Relaxed structures from a DFT study of N on C's site at the C core of the basal 30° Shockley partial in SiC (P63mc)

They can include metastable forms and reference structures, such as a clean host or a free molecule. Learned potentials proposed many of the starting structures, and made any amorphous part.

The defect in the dipole's cell (C447NSi448, charge +1), relaxed in r2SCAN:
896
Lattice="19.1785 -20.1684 -0.681 18.2296 20.1684 0.7312 0 0 12.3107" pbc="T T T"
Si 11.863 0.261 0.043
Si 17.146 0.312 0.033
Si 20.818 -2.199 0.134
C 15.391 -0.326 0.091
C 17.271 -17.958 0.192
Si 20.834 -17.332 0.196
C 20.888 -15.442 0.249
C 20.895 -5.353 0.243
Si 19.105 -4.729 0.23
C 19.05 -2.833 0.159
C 24.431 -2.8 0.185
Si 15.492 -2.219 0.196
Si 26.208 -2.138 0.197
C 15.553 -15.435 0.286
Si 19.112 -14.809 0.26
C 19.141 -12.913 0.291
C 24.502 -12.927 0.314
Si 15.585 -12.289 0.325
Si 20.924 -12.289 0.292
C 15.592 -10.403 0.325
C 20.932 -10.398 0.303
Si 17.368 -9.772 0.302
Si 22.712 -9.762 0.324
C 17.361 -7.878 0.285
C 22.705 -7.861 0.318
Si 15.582 -7.261 0.299
Si 20.917 -7.244 0.284
C 15.56 -5.372 0.272
Si 13.781 -4.754 0.313
Si 24.472 -4.696 0.278
C 13.738 -2.853 0.28
Si 10.247 -2.322 0.334
C 13.806 -12.904 0.364
C 10.257 -10.39 0.427
C 26.288 -10.405 0.385
Si 12.037 -9.775 0.376
C 12.033 -7.891 0.357
Si 10.253 -7.287 0.417
Si 26.284 -7.211 0.392
C 10.249 -5.412 0.421
C 26.28 -5.3 0.359
Si 28.07 -9.767 0.451
C 28.066 -7.857 0.477
Si 8.478 -4.787 0.495
Si 29.895 -4.699 0.544
C 8.486 -2.906 0.534
C 31.673 -5.352 0.597
C 29.94 -2.803 0.604
Si 4.996 -2.223 0.649
Si 8.665 0.237 0.589
C 3.22 -2.845 0.666
Si 31.754 -2.192 0.69
C 5.074 -0.327 0.748
C 31.88 -0.298 0.837
Si 3.323 0.312 0.777
Si 35.421 0.32 0.837
Si 30.142 0.343 0.91
C 3.427 2.202 0.874
Si 7.043 2.789 0.94
C 8.862 2.11 0.994
C 30.202 2.242 1.025
Si 33.739 2.844 0.961
C 7.092 4.683 0.996
Si 5.3 5.34 0.964
Si 7.11 7.861 1.039
Si 28.48 2.971 1.142
Si 10.697 5.302 1.115
Si 32.017 5.374 1.07
C 10.691 7.209 1.124
C 28.491 4.827 1.163
Si 26.711 5.42 1.241
C 26.709 7.298 1.232
Si 12.473 7.856 1.206
Si 28.488 7.904 1.173
C 12.465 9.752 1.216
Si 24.927 10.399 1.228
C 24.929 12.281 1.223
Si 12.473 12.923 1.248
C 24.997 2.252 1.316
Si 12.537 2.796 1.339
C 12.493 4.674 1.269
C 23.182 4.753 1.322
Si 16.082 5.353 1.328
Si 21.406 5.373 1.343
C 16.053 7.246 1.284
C 21.384 7.265 1.309
Si 17.831 7.878 1.304
Si 23.155 7.897 1.284
C 17.819 9.765 1.292
C 23.15 9.777 1.266
Si 14.25 10.39 1.261
Si 19.598 10.4 1.292
C 14.254 12.289 1.282
C 19.604 12.292 1.299
Si 17.828 12.915 1.308
Si 23.159 12.908 1.27
C 17.853 14.804 1.339
C 23.175 14.792 1.3
Si 16.081 15.438 1.339
Si 21.41 15.43 1.337
Si 25.073 0.352 1.437
C 14.325 2.19 1.437
C 19.704 2.216 1.429
Si 17.92 2.839 1.427
Si 23.224 2.865 1.372
C 17.866 4.727 1.359
C 16.133 17.333 1.4
Si 17.922 17.963 1.417
C 23.341 -0.297 1.527
Si 19.808 0.321 1.535
C 18.004 19.859 1.495
C 18.058 -0.321 1.575
Si 14.457 0.298 1.605
C 19.932 -17.959 1.72
Si 18.166 -17.329 1.739
C 16.393 -2.845 1.733
C 21.728 -2.822 1.695
Si 18.152 -2.211 1.687
Si 23.501 -2.182 1.689
C 12.651 -0.327 1.704
C 18.216 -15.44 1.794
Si 16.446 -14.806 1.824
Si 21.791 -14.814 1.797
C 21.819 -12.916 1.828
Si 18.251 -12.29 1.835
C 18.259 -10.401 1.84
Si 20.038 -9.768 1.838
C 14.694 -7.88 1.847
C 20.029 -7.871 1.825
Si 18.247 -7.253 1.817
C 18.224 -5.364 1.781
C 23.58 -5.335 1.82
Si 16.442 -4.74 1.793
Si 21.781 -4.718 1.776
C 27.206 -2.722 1.816
Si 12.825 -2.234 1.812
C 16.471 -12.913 1.855
Si 12.924 -12.276 1.914
Si 23.605 -12.292 1.85
C 12.928 -10.397 1.907
C 23.609 -10.397 1.869
Si 14.702 -9.772 1.867
Si 25.392 -9.759 1.914
C 25.387 -7.849 1.92
Si 12.913 -7.268 1.883
Si 23.596 -7.23 1.861
C 12.894 -5.377 1.868
Si 11.114 -4.761 1.943
Si 27.19 -4.654 1.904
C 11.067 -2.829 1.948
Si 9.365 -9.775 1.975
C 9.363 -7.897 1.962
Si 7.59 -7.277 2.022
Si 28.965 -7.224 2.034
C 7.598 -5.398 2.046
C 28.975 -5.319 2.051
Si 5.837 -4.751 2.105
Si 7.662 -2.262 2.115
Si 29.052 -2.16 2.144
Si 32.582 -4.723 2.16
C 5.876 -2.856 2.163
C 32.633 -2.826 2.228
Si 2.347 -2.209 2.216
C 7.826 -0.367 2.192
Si 34.432 -2.202 2.266
C 2.42 -0.314 2.293
Si 0.666 0.318 2.316
Si 6.02 0.285 2.276
Si 27.635 0.549 2.348
C 34.522 -0.307 2.365
Si 32.762 0.328 2.402
C 6.128 2.174 2.446
Si 4.341 2.821 2.43
C 29.274 -0.294 2.455
C 32.846 2.219 2.496
C 4.396 4.713 2.487
Si 9.745 2.742 2.606
Si 31.093 2.86 2.566
C 9.806 4.633 2.624
C 31.126 4.75 2.615
Si 7.995 5.309 2.558
C 8.012 7.217 2.584
C 27.62 2.368 2.705
Si 29.37 5.418 2.694
C 29.377 7.296 2.704
Si 9.793 7.852 2.652
C 9.787 9.753 2.679
Si 11.569 10.394 2.745
Si 25.852 2.917 2.825
C 25.827 4.791 2.798
Si 13.403 5.334 2.799
Si 24.055 5.397 2.845
C 13.375 7.228 2.76
C 24.043 7.282 2.821
Si 15.157 7.868 2.811
Si 20.496 7.885 2.846
Si 25.819 7.903 2.777
C 15.144 9.758 2.807
C 20.487 9.771 2.83
C 25.816 9.778 2.759
Si 16.927 10.395 2.829
Si 22.263 10.402 2.809
C 11.569 12.299 2.772
C 16.932 12.29 2.842
C 22.268 12.291 2.811
Si 15.153 12.915 2.83
Si 20.496 12.915 2.839
N 11.631 2.142 2.902
C 22.355 2.23 2.93
C 15.192 4.714 2.868
C 20.527 4.736 2.894
Si 18.748 5.363 2.89
C 18.721 7.255 2.85
C 15.179 14.807 2.862
C 20.517 14.802 2.87
Si 18.749 15.435 2.888
C 18.796 17.329 2.946
C 26.053 -0.248 2.99
Si 22.446 0.335 3.047
C 17.036 2.206 2.976
Si 15.248 2.831 2.952
Si 20.578 2.848 2.953
C 15.404 -0.333 3.132
C 20.698 -0.311 3.093
Si 17.154 0.31 3.089
C 19.049 -2.833 3.24
Si 20.815 -2.199 3.214
C 17.271 -17.957 3.269
Si 20.835 -17.333 3.271
C 20.889 -15.443 3.326
Si 19.113 -14.809 3.337
C 15.562 -5.374 3.347
C 20.894 -5.353 3.322
Si 19.104 -4.729 3.309
C 13.742 -2.863 3.333
C 24.447 -2.788 3.262
Si 15.495 -2.226 3.259
Si 26.236 -2.118 3.281
Si 11.8 0.228 3.307
C 15.553 -15.435 3.363
C 13.807 -12.904 3.442
C 19.141 -12.914 3.368
C 24.501 -12.924 3.391
Si 15.585 -12.289 3.401
Si 20.924 -12.289 3.369
C 15.592 -10.403 3.4
C 20.931 -10.398 3.38
Si 17.369 -9.772 3.379
Si 22.712 -9.763 3.401
C 12.033 -7.891 3.434
C 17.361 -7.878 3.361
C 22.704 -7.863 3.395
Si 15.583 -7.262 3.376
Si 20.917 -7.244 3.362
C 26.282 -5.3 3.435
Si 13.783 -4.76 3.384
Si 24.478 -4.69 3.356
C 10.257 -10.389 3.505
C 26.288 -10.405 3.461
Si 12.037 -9.775 3.452
Si 28.07 -9.767 3.528
Si 10.253 -7.288 3.486
Si 26.284 -7.211 3.469
C 10.248 -5.414 3.491
C 28.067 -7.857 3.554
Si 8.477 -4.791 3.584
Si 29.893 -4.7 3.626
C 8.477 -2.911 3.646
Si 10.231 -2.32 3.592
C 31.672 -5.352 3.675
C 3.221 -2.844 3.737
C 29.936 -2.805 3.694
Si 4.997 -2.223 3.719
Si 31.748 -2.188 3.775
C 5.083 -0.326 3.792
Si 3.327 0.311 3.834
Si 8.587 0.257 3.835
C 31.861 -0.294 3.933
Si 35.423 0.321 3.916
C 3.43 2.202 3.948
Si 30.102 0.351 4.006
Si 7.034 2.806 4.02
Si 33.74 2.845 4.039
Si 5.297 5.345 4.043
C 8.835 2.136 4.079
C 30.205 2.239 4.11
C 7.086 4.694 4.075
Si 32.018 5.374 4.147
Si 7.11 7.861 4.119
C 10.225 -0.489 4.153
Si 28.475 2.927 4.229
C 28.486 4.802 4.245
Si 10.697 5.301 4.202
C 10.691 7.208 4.199
C 12.497 4.671 4.317
Si 26.713 5.414 4.319
C 26.71 7.295 4.309
Si 12.473 7.855 4.282
Si 28.488 7.906 4.251
C 12.465 9.751 4.293
C 23.15 9.777 4.343
Si 14.25 10.39 4.339
Si 24.927 10.4 4.305
C 24.93 12.283 4.3
Si 12.472 12.923 4.326
Si 23.159 12.908 4.345
C 24.997 2.261 4.39
Si 12.56 2.804 4.446
Si 23.224 2.866 4.447
C 17.864 4.725 4.437
C 23.182 4.754 4.399
Si 16.081 5.352 4.407
Si 21.406 5.374 4.42
C 16.052 7.245 4.361
C 21.384 7.265 4.387
Si 17.83 7.877 4.382
Si 23.155 7.897 4.362
C 17.818 9.765 4.37
Si 19.598 10.399 4.37
C 14.253 12.289 4.359
C 19.604 12.292 4.377
Si 17.828 12.915 4.386
C 17.854 14.804 4.417
C 23.175 14.793 4.373
Si 16.082 15.438 4.416
Si 21.41 15.431 4.412
Si 25.113 0.369 4.498
C 14.351 2.188 4.487
C 19.702 2.215 4.507
Si 17.918 2.837 4.506
C 16.134 17.332 4.477
Si 17.922 17.963 4.495
C 23.362 -0.289 4.587
Si 19.798 0.32 4.615
C 18.004 19.858 4.574
C 18.04 -0.32 4.656
Si 14.547 0.293 4.665
C 19.935 -17.961 4.798
Si 18.167 -17.33 4.817
C 16.382 -2.841 4.812
C 21.732 -2.82 4.771
Si 18.145 -2.21 4.765
Si 23.505 -2.174 4.762
C 12.852 -0.359 4.752
C 18.216 -15.44 4.871
Si 16.446 -14.806 4.902
Si 21.788 -14.811 4.876
C 16.471 -12.912 4.933
C 21.818 -12.914 4.906
Si 18.251 -12.29 4.912
Si 23.604 -12.292 4.929
C 18.259 -10.401 4.918
C 23.609 -10.396 4.947
Si 14.707 -9.778 4.945
Si 20.037 -9.768 4.916
C 14.705 -7.892 4.925
C 20.028 -7.871 4.903
Si 18.245 -7.253 4.895
Si 23.597 -7.23 4.937
C 12.927 -5.416 4.945
C 18.221 -5.363 4.859
C 23.581 -5.335 4.894
Si 16.437 -4.739 4.872
Si 21.783 -4.716 4.852
C 27.197 -2.732 4.897
Si 12.875 -2.269 4.882
Si 12.924 -12.275 4.991
C 12.929 -10.396 4.984
Si 25.392 -9.759 4.991
C 9.365 -7.889 5.04
C 25.388 -7.848 4.997
Si 12.93 -7.287 4.961
Si 11.154 -4.839 5.017
Si 27.188 -4.658 4.982
C 11.167 -3.004 5.017
Si 9.366 -9.771 5.053
Si 7.588 -7.278 5.101
Si 28.965 -7.225 5.112
C 7.591 -5.403 5.125
C 28.973 -5.323 5.13
Si 5.828 -4.757 5.183
Si 32.583 -4.724 5.237
C 5.844 -2.869 5.242
Si 7.6 -2.253 5.199
Si 29.022 -2.149 5.223
C 32.637 -2.829 5.303
Si 2.354 -2.209 5.293
Si 34.434 -2.202 5.343
C 7.618 -0.355 5.292
C 2.439 -0.313 5.37
C 34.528 -0.307 5.44
Si 0.674 0.317 5.393
Si 5.928 0.302 5.367
C 29.161 -0.264 5.516
Si 32.774 0.33 5.471
C 6.109 2.188 5.523
Si 4.334 2.833 5.509
C 32.849 2.22 5.573
Si 31.097 2.862 5.64
C 4.39 4.72 5.565
Si 7.999 5.315 5.639
Si 9.797 2.748 5.692
C 9.796 4.654 5.703
C 31.127 4.751 5.691
C 8.008 7.222 5.663
Si 9.791 7.851 5.732
C 27.59 2.372 5.779
Si 29.372 5.42 5.764
C 13.372 7.222 5.836
C 29.378 7.297 5.778
C 9.787 9.754 5.757
C 25.817 9.78 5.836
Si 11.569 10.393 5.823
C 11.569 12.298 5.85
C 10.247 -0.509 5.893
C 11.636 2.152 5.934
Si 25.837 2.928 5.9
C 15.188 4.711 5.947
C 25.822 4.798 5.878
Si 13.396 5.324 5.883
Si 24.052 5.4 5.923
C 18.722 7.255 5.928
C 24.042 7.284 5.899
Si 15.155 7.865 5.888
Si 20.496 7.885 5.924
Si 25.819 7.904 5.854
C 15.143 9.756 5.884
C 20.487 9.771 5.907
Si 16.926 10.394 5.907
Si 22.264 10.403 5.887
C 16.932 12.289 5.92
C 22.269 12.292 5.888
Si 15.154 12.915 5.908
Si 20.497 12.915 5.917
C 15.18 14.806 5.94
C 20.519 14.803 5.948
C 25.947 -0.286 6.047
C 22.359 2.23 6.008
Si 15.238 2.825 6.035
Si 20.579 2.848 6.03
C 20.528 4.736 5.971
Si 18.749 5.362 5.968
Si 18.751 15.436 5.965
C 18.799 17.331 6.023
Si 22.457 0.335 6.114
Si 27.589 0.553 6.142
C 17.031 2.206 6.056
C 15.395 -0.329 6.244
C 20.706 -0.311 6.166
Si 11.87 0.261 6.207
Si 17.148 0.311 6.188
C 17.271 -17.958 6.347
C 19.05 -2.833 6.315
C 24.43 -2.8 6.341
Si 15.493 -2.221 6.35
Si 20.817 -2.199 6.289
Si 20.835 -17.332 6.35
C 15.553 -15.435 6.441
C 20.888 -15.442 6.404
Si 19.113 -14.809 6.415
C 19.141 -12.914 6.446
Si 20.924 -12.289 6.447
C 17.361 -7.878 6.44
Si 20.917 -7.244 6.439
C 15.562 -5.374 6.428
C 20.895 -5.353 6.398
Si 19.105 -4.729 6.385
Si 24.472 -4.696 6.434
C 13.742 -2.86 6.432
Si 26.208 -2.138 6.352
C 13.806 -12.904 6.52
C 24.501 -12.926 6.469
Si 15.585 -12.289 6.48
C 15.592 -10.403 6.481
C 20.932 -10.398 6.458
C 26.287 -10.403 6.54
Si 12.037 -9.775 6.531
Si 17.369 -9.772 6.458
Si 22.712 -9.762 6.479
C 12.033 -7.891 6.512
C 22.705 -7.861 6.473
Si 15.582 -7.262 6.455
Si 26.284 -7.211 6.547
C 26.28 -5.3 6.514
Si 13.782 -4.758 6.468
Si 10.248 -2.319 6.49
C 10.257 -10.39 6.582
Si 28.07 -9.767 6.606
C 28.066 -7.857 6.632
Si 10.253 -7.286 6.572
C 10.249 -5.411 6.576
Si 8.479 -4.785 6.651
Si 29.895 -4.699 6.699
C 8.487 -2.904 6.689
Si 8.665 0.249 6.747
C 31.673 -5.352 6.752
C 3.22 -2.844 6.821
C 29.94 -2.803 6.759
Si 4.997 -2.222 6.805
Si 31.754 -2.192 6.845
C 5.076 -0.326 6.903
Si 3.325 0.312 6.932
C 31.88 -0.298 6.992
Si 35.421 0.32 6.993
C 3.429 2.203 7.028
Si 30.142 0.343 7.066
C 8.85 2.115 7.144
Si 7.049 2.79 7.095
Si 33.74 2.844 7.117
Si 5.301 5.34 7.12
C 30.202 2.242 7.181
C 7.09 4.686 7.152
Si 32.017 5.374 7.225
Si 7.109 7.863 7.196
Si 28.48 2.971 7.297
C 28.491 4.827 7.319
Si 10.696 5.301 7.28
C 10.689 7.211 7.279
Si 28.488 7.904 7.328
C 12.495 4.681 7.413
Si 26.711 5.42 7.396
C 16.052 7.245 7.439
C 26.709 7.298 7.387
Si 12.472 7.853 7.361
Si 23.155 7.897 7.44
C 12.465 9.751 7.37
C 17.818 9.765 7.448
C 23.15 9.777 7.421
Si 14.25 10.39 7.417
Si 19.598 10.399 7.448
Si 24.927 10.399 7.383
C 14.254 12.289 7.437
C 24.929 12.281 7.378
Si 12.473 12.923 7.403
Si 23.159 12.908 7.425
C 24.997 2.252 7.471
Si 12.528 2.788 7.51
Si 23.223 2.865 7.528
C 17.864 4.726 7.514
C 23.182 4.753 7.478
Si 16.079 5.351 7.484
Si 21.406 5.373 7.498
C 21.384 7.265 7.465
Si 17.83 7.877 7.46
C 19.604 12.292 7.455
Si 17.828 12.915 7.463
C 17.853 14.804 7.494
C 23.175 14.792 7.456
Si 16.081 15.438 7.494
Si 21.41 15.431 7.492
Si 25.073 0.352 7.593
C 14.339 2.189 7.577
C 19.703 2.216 7.583
Si 17.918 2.838 7.583
C 16.133 17.333 7.555
Si 17.922 17.963 7.572
C 18.058 -0.321 7.731
C 23.341 -0.297 7.682
Si 19.807 0.321 7.691
C 18.004 19.859 7.651
Si 18.151 -2.21 7.842
Si 23.5 -2.182 7.845
C 12.662 -0.35 7.85
Si 14.454 0.297 7.758
C 19.933 -17.959 7.875
Si 18.167 -17.329 7.894
C 18.216 -15.44 7.949
C 18.224 -5.364 7.936
Si 16.441 -4.74 7.949
Si 21.781 -4.718 7.931
C 16.392 -2.845 7.889
C 21.728 -2.822 7.851
Si 16.446 -14.806 7.979
Si 21.791 -14.814 7.953
C 16.471 -12.913 8.01
C 21.819 -12.916 7.984
Si 18.251 -12.29 7.99
Si 23.604 -12.292 8.006
C 18.26 -10.401 7.995
C 23.609 -10.396 8.024
Si 14.702 -9.772 8.022
Si 20.038 -9.768 7.994
C 14.694 -7.88 8.003
C 20.03 -7.871 7.98
Si 12.913 -7.267 8.039
Si 18.247 -7.253 7.972
Si 23.596 -7.23 8.016
C 12.894 -5.377 8.023
C 23.58 -5.334 7.975
C 27.206 -2.722 7.971
Si 12.828 -2.236 7.964
Si 12.924 -12.276 8.069
C 12.928 -10.397 8.062
Si 9.365 -9.775 8.13
Si 25.392 -9.759 8.069
C 9.363 -7.897 8.117
C 25.387 -7.848 8.075
Si 11.113 -4.759 8.098
Si 27.19 -4.655 8.059
C 11.066 -2.828 8.103
Si 7.59 -7.277 8.177
Si 28.965 -7.224 8.189
C 7.598 -5.399 8.2
C 28.975 -5.319 8.206
Si 5.838 -4.751 8.26
Si 32.582 -4.723 8.315
C 5.877 -2.855 8.318
Si 7.664 -2.26 8.272
Si 29.052 -2.16 8.3
C 7.828 -0.366 8.348
C 32.633 -2.826 8.383
Si 2.347 -2.209 8.371
Si 34.432 -2.202 8.422
C 2.421 -0.313 8.448
Si 6.024 0.287 8.432
C 34.522 -0.307 8.521
Si 0.667 0.319 8.471
Si 27.635 0.549 8.503
C 29.274 -0.294 8.61
Si 32.762 0.328 8.557
C 6.128 2.175 8.6
Si 4.343 2.821 8.585
C 4.395 4.713 8.643
C 32.846 2.218 8.651
Si 31.093 2.86 8.722
Si 7.998 5.313 8.715
C 8.008 7.222 8.74
Si 9.779 2.731 8.776
C 9.791 4.646 8.781
C 31.126 4.75 8.77
Si 29.371 5.418 8.85
Si 9.791 7.853 8.808
C 9.787 9.755 8.835
C 27.62 2.368 8.861
C 13.375 7.229 8.915
C 29.377 7.296 8.859
Si 25.819 7.903 8.932
C 25.816 9.778 8.914
Si 11.57 10.392 8.901
C 11.57 12.298 8.927
Si 25.852 2.917 8.98
C 15.19 4.713 9.023
C 20.526 4.736 9.049
C 25.828 4.791 8.953
Si 13.397 5.331 8.956
Si 18.747 5.362 9.046
Si 24.055 5.397 9
C 18.721 7.255 9.005
C 24.044 7.282 8.976
Si 15.155 7.867 8.966
Si 20.495 7.885 9.001
C 15.144 9.758 8.962
C 20.486 9.77 8.985
Si 16.927 10.395 8.984
Si 22.263 10.402 8.965
C 16.932 12.29 8.998
C 22.268 12.291 8.966
Si 15.153 12.915 8.986
Si 20.496 12.915 8.994
C 15.179 14.807 9.017
C 20.517 14.802 9.025
Si 18.749 15.435 9.043
C 26.053 -0.248 9.146
C 11.605 2.135 9.053
C 17.035 2.206 9.132
C 22.354 2.23 9.086
Si 15.241 2.826 9.107
Si 20.576 2.848 9.109
C 18.796 17.33 9.101
C 20.697 -0.311 9.249
Si 17.151 0.31 9.245
Si 22.446 0.335 9.202
C 15.402 -0.333 9.289
C 17.271 -17.957 9.424
Si 20.836 -17.333 9.427
C 19.048 -2.833 9.396
C 24.447 -2.787 9.417
Si 15.492 -2.223 9.415
Si 20.814 -2.199 9.37
Si 26.236 -2.118 9.436
C 15.553 -15.435 9.518
C 20.889 -15.442 9.482
Si 19.113 -14.809 9.493
C 19.141 -12.914 9.524
C 24.499 -12.923 9.547
Si 20.924 -12.289 9.524
C 20.931 -10.398 9.536
Si 17.369 -9.772 9.535
C 17.361 -7.878 9.516
Si 15.583 -7.262 9.532
Si 20.917 -7.244 9.518
C 15.562 -5.374 9.502
C 20.894 -5.353 9.477
Si 13.783 -4.759 9.54
Si 19.104 -4.729 9.464
Si 24.478 -4.69 9.511
C 13.742 -2.864 9.489
Si 11.79 0.252 9.45
C 13.807 -12.904 9.597
Si 15.585 -12.289 9.556
C 15.592 -10.403 9.555
C 26.287 -10.403 9.617
Si 12.037 -9.775 9.607
Si 22.712 -9.763 9.557
C 12.034 -7.891 9.589
C 22.704 -7.862 9.551
Si 10.253 -7.288 9.641
Si 26.284 -7.211 9.624
C 10.248 -5.415 9.647
C 26.282 -5.3 9.59
C 10.257 -10.389 9.661
Si 28.07 -9.767 9.683
C 28.067 -7.856 9.709
Si 8.476 -4.792 9.739
C 31.672 -5.352 9.83
Si 29.893 -4.701 9.781
C 8.474 -2.916 9.8
C 29.936 -2.805 9.849
Si 10.227 -2.318 9.751
C 3.221 -2.844 9.892
Si 4.998 -2.222 9.874
Si 31.748 -2.188 9.93
C 5.084 -0.326 9.947
Si 3.328 0.312 9.989
Si 8.592 0.261 9.995
C 31.861 -0.294 10.088
Si 35.423 0.321 10.071
C 3.43 2.202 10.104
Si 30.102 0.351 10.161
C 8.814 2.139 10.243
Si 7.034 2.805 10.178
Si 33.74 2.845 10.194
C 7.082 4.696 10.231
Si 5.297 5.345 10.198
C 10.218 -0.506 10.313
C 30.205 2.239 10.265
Si 32.019 5.374 10.302
Si 7.109 7.863 10.273
Si 28.475 2.927 10.384
C 28.486 4.802 10.4
Si 10.698 5.301 10.35
C 10.69 7.211 10.355
Si 12.472 7.854 10.438
Si 28.488 7.906 10.406
C 12.465 9.751 10.449
C 24.997 2.261 10.545
C 12.501 4.687 10.487
Si 26.713 5.415 10.474
C 16.051 7.244 10.517
C 21.384 7.265 10.542
C 26.71 7.295 10.465
Si 17.829 7.877 10.537
Si 23.155 7.897 10.517
C 17.818 9.765 10.525
C 23.15 9.777 10.498
Si 14.25 10.39 10.494
Si 19.598 10.399 10.525
Si 24.927 10.4 10.46
C 14.253 12.289 10.515
C 19.604 12.292 10.533
C 24.93 12.282 10.455
Si 12.473 12.923 10.481
Si 17.828 12.915 10.541
Si 23.159 12.908 10.5
C 23.175 14.793 10.528
Si 12.54 2.799 10.583
Si 23.224 2.866 10.602
C 17.863 4.725 10.593
C 23.182 4.754 10.555
Si 16.078 5.35 10.561
Si 21.406 5.374 10.575
C 17.854 14.804 10.573
Si 16.082 15.438 10.572
Si 21.41 15.431 10.567
C 16.134 17.332 10.633
Si 17.923 17.963 10.65
C 23.362 -0.289 10.742
Si 25.113 0.369 10.653
C 14.354 2.192 10.653
C 19.7 2.215 10.664
Si 17.914 2.837 10.662
C 18.004 19.859 10.729
C 18.038 -0.319 10.813
Si 14.538 0.297 10.819
Si 19.797 0.32 10.771
C 21.732 -2.82 10.926
Si 18.143 -2.209 10.921
Si 23.505 -2.174 10.917
C 12.846 -0.363 10.908
C 19.935 -17.96 10.953
Si 18.167 -17.33 10.972
C 18.216 -15.44 11.027
Si 21.788 -14.811 11.031
Si 18.245 -7.253 11.05
C 18.22 -5.363 11.014
C 23.581 -5.335 11.049
Si 16.436 -4.737 11.027
Si 21.783 -4.716 11.007
C 16.38 -2.84 10.968
Si 12.872 -2.262 11.036
Si 16.446 -14.806 11.057
C 16.471 -12.912 11.088
C 21.817 -12.914 11.062
Si 12.924 -12.275 11.146
Si 18.251 -12.29 11.068
Si 23.604 -12.292 11.084
C 12.929 -10.396 11.139
C 18.259 -10.401 11.073
C 23.609 -10.396 11.103
Si 14.707 -9.777 11.1
Si 20.037 -9.768 11.072
Si 25.392 -9.759 11.147
C 14.705 -7.892 11.08
C 20.028 -7.871 11.058
Si 12.931 -7.287 11.117
Si 23.597 -7.23 11.093
C 12.928 -5.416 11.101
Si 27.188 -4.658 11.137
C 27.197 -2.732 11.053
Si 9.366 -9.771 11.208
C 9.365 -7.89 11.195
C 25.388 -7.848 11.153
Si 11.154 -4.839 11.172
C 11.167 -3.008 11.174
Si 7.588 -7.279 11.256
Si 28.965 -7.225 11.267
C 7.59 -5.405 11.28
C 28.973 -5.323 11.285
Si 5.828 -4.757 11.338
Si 32.583 -4.724 11.392
C 5.843 -2.869 11.398
Si 7.6 -2.254 11.352
Si 2.354 -2.209 11.448
Si 29.022 -2.148 11.378
C 7.614 -0.357 11.449
C 32.637 -2.829 11.459
Si 34.434 -2.202 11.498
C 2.439 -0.313 11.525
Si 0.674 0.317 11.548
Si 5.927 0.301 11.523
C 34.528 -0.307 11.596
Si 32.774 0.33 11.626
C 29.162 -0.263 11.671
C 6.105 2.188 11.682
C 32.849 2.22 11.728
Si 4.332 2.833 11.666
C 4.389 4.721 11.721
Si 9.796 2.746 11.837
Si 31.097 2.863 11.796
C 31.127 4.751 11.847
Si 7.999 5.314 11.789
C 8.008 7.222 11.817
C 27.591 2.372 11.934
C 9.797 4.653 11.858
Si 29.372 5.42 11.919
C 29.378 7.297 11.933
Si 9.791 7.852 11.884
C 9.787 9.754 11.913
C 25.822 4.798 12.033
Si 13.396 5.326 12.034
C 13.373 7.225 11.997
Si 15.155 7.866 12.044
Si 25.819 7.904 12.009
C 15.143 9.757 12.04
C 25.817 9.78 11.991
Si 11.569 10.393 11.978
Si 22.264 10.403 12.042
C 11.569 12.298 12.005
C 22.27 12.292 12.044
C 10.242 -0.516 12.053
C 11.633 2.153 12.135
Si 25.837 2.928 12.055
C 15.188 4.713 12.106
C 20.528 4.736 12.126
Si 18.749 5.362 12.122
Si 24.052 5.4 12.078
C 18.722 7.255 12.083
C 24.042 7.285 12.054
Si 20.496 7.885 12.079
C 20.487 9.771 12.063
Si 16.927 10.394 12.062
C 16.932 12.29 12.075
Si 15.154 12.915 12.063
Si 20.497 12.915 12.072
C 15.18 14.806 12.095
C 20.519 14.803 12.103
Si 18.751 15.436 12.121
C 25.947 -0.286 12.202
C 17.029 2.207 12.217
C 22.359 2.23 12.163
Si 15.235 2.827 12.185
Si 20.579 2.848 12.185
C 18.799 17.331 12.179
C 20.706 -0.311 12.321
Si 22.458 0.335 12.269
Si 27.59 0.553 12.297
